Relaxed crystal structures

Ag2CdBi (Pmm2), relaxed in r2SCAN+rVV10:
{"group": "Pmm2", "cell": {"a": 3.344, "b": 4.575, "c": 5.713}, "sites": [["Bi", "1a", 0, 0, 0], ["Ag", "1c", 0.5, 0, 0.5164], ["Cd", "1b", 0, 0.5, 0.6125], ["Ag", "1d", 0.5, 0.5, 0.2043]]}

BiSb2Te (R3m), relaxed in r2SCAN+rVV10:
{"group": "R3m", "cell": {"a": 4.419, "c": 22.054}, "sites": [["Bi", "3a", 0, 0, 0], ["Te", "3a", 0, 0, 0.7545], ["Sb", "3a", 0, 0, 0.5067], ["Sb", "3a", 0, 0, 0.2496]]}

BiSb2As (R3m), relaxed in r2SCAN+rVV10:
{"group": "R3m", "cell": {"a": 4.235, "c": 22.806}, "sites": [["Bi", "3a", 0, 0, 0], ["Sb", "3a", 0, 0, 0.739], ["As", "3a", 0, 0, 0.4982], ["Sb", "3a", 0, 0, 0.2223]]}

BiSb2As (Pmn21), relaxed in r2SCAN+rVV10:
{"group": "Pmn2_1", "cell": {"a": 4.207, "b": 12.183, "c": 4.555}, "sites": [["Bi", "2a", 0, 0.1207, 0.037], ["As", "2a", 0, 0.8693, 0.9408], ["Sb", "2a", 0, 0.634, 0.0137], ["Sb", "2a", 0, 0.3766, 0.9409]]}

BiSb2As (Cm), relaxed in r2SCAN+rVV10:
{"group": "Cm", "cell": {"a": 12.096, "b": 4.207, "c": 4.755, "beta": 91.65}, "sites": [["Bi", "2a", 0.123, 0, 0.042], ["Sb", "2a", 0.8806, 0, 0.8974], ["As", "2a", 0.613, 0, 0.4312], ["Sb", "2a", 0.397, 0, 0.4895]]}

BiSb2As (P4mm), relaxed in r2SCAN+rVV10:
{"group": "P4mm", "cell": {"a": 4.292, "c": 6.307}, "sites": [["Bi", "1a", 0, 0, 0.02], ["Sb", "1a", 0, 0, 0.4831], ["As", "1b", 0.5, 0.5, 0.9714], ["Sb", "1b", 0.5, 0.5, 0.5515]]}

SnBiSb2 (R-3m), relaxed in r2SCAN+rVV10:
{"group": "R-3m", "cell": {"a": 4.387, "c": 21.551}, "sites": [["Sn", "3a", 0, 0, 0], ["Bi", "3b", 0, 0, 0.5], ["Sb", "6c", 0, 0, 0.2538]]}

Y2BiTe (R-3m), relaxed in r2SCAN:
{"group": "R-3m", "cell": {"a": 4.424, "c": 21.581}, "sites": [["Te", "3a", 0, 0, 0], ["Bi", "3b", 0, 0, 0.5], ["Y", "6c", 0, 0, 0.2488]]}

BiGeTe2 (R-3m), relaxed in r2SCAN+rVV10:
{"group": "R-3m", "cell": {"a": 4.184, "c": 23.074}, "sites": [["Ge", "3a", 0, 0, 0], ["Bi", "3b", 0, 0, 0.5], ["Te", "6c", 0, 0, 0.2582]]}

SnBiSb2 (R3m), relaxed in r2SCAN+rVV10:
{"group": "R3m", "cell": {"a": 4.323, "c": 22.919}, "sites": [["Sn", "3a", 0, 0, 0], ["Bi", "3a", 0, 0, 0.5004], ["Sb", "3a", 0, 0, 0.2683], ["Sb", "3a", 0, 0, 0.76]]}

SnBiSb2 (R3m), relaxed in r2SCAN:
{"group": "R3m", "cell": {"a": 4.34, "c": 23.534}, "sites": [["Sn", "3a", 0, 0, 0], ["Bi", "3a", 0, 0, 0.5], ["Sb", "3a", 0, 0, 0.2715], ["Sb", "3a", 0, 0, 0.7627]]}
